Relaxed crystal structures

Ni2P (Fm-3m), relaxed in PBEsol:
{"group": "Fm-3m", "cell": {"a": 5.185}, "sites": [["P", "4a", 0, 0, 0], ["Ni", "8c", 0.25, 0.25, 0.25]]}

HfNi4P2 (P42/mnm), relaxed in PBEsol:
{"group": "P4_2/mnm", "cell": {"a": 6.836, "c": 3.529}, "sites": [["Hf", "2b", 0, 0, 0.5], ["Ni", "8i", 0.3339, 0.0845, 0], ["P", "4g", 0.2194, 0.7806, 0]]}

Ni2SiP (Pmn21), relaxed in PBEsol:
{"group": "Pmn2_1", "cell": {"a": 3.32, "b": 5.043, "c": 5.642}, "sites": [["Ni", "2a", 0, 0.7526, 0.188], ["Ni", "2a", 0, 0.2616, 0.3003], ["Si", "2a", 0, 0.9353, 0.5764], ["P", "2a", 0, 0.429, 0.9178]]}

LuCoNi3P2 (Pmn21), relaxed in PBEsol:
{"group": "Pmn2_1", "cell": {"a": 3.522, "b": 6.901, "c": 6.98}, "sites": [["Lu", "2a", 0, 0.2481, 0.5], ["Co", "2a", 0, 0.8341, 0.3353], ["Ni", "2a", 0, 0.6662, 0.6676], ["Ni", "2a", 0, 0.0855, 0.0834], ["Ni", "2a", 0, 0.4166, 0.9217], ["P", "2a", 0, 0.5342, 0.224], ["P", "2a", 0, 0.9761, 0.7801]]}

ScNi4P2 (P42/mnm), relaxed in PBEsol:
{"group": "P4_2/mnm", "cell": {"a": 6.868, "c": 3.518}, "sites": [["Sc", "2b", 0, 0, 0.5], ["Ni", "8i", 0.3335, 0.083, 0], ["P", "4g", 0.2206, 0.7794, 0]]}

LuCoNi3P2 (Pmn21), relaxed in r2SCAN:
{"group": "Pmn2_1", "cell": {"a": 3.536, "b": 7.015, "c": 7.002}, "sites": [["Lu", "2a", 0, 0.2495, 0.5], ["Co", "2a", 0, 0.8298, 0.3338], ["Ni", "2a", 0, 0.6671, 0.6648], ["Ni", "2a", 0, 0.0838, 0.0793], ["Ni", "2a", 0, 0.4164, 0.9179], ["P", "2a", 0, 0.5296, 0.2206], ["P", "2a", 0, 0.9711, 0.7767]]}
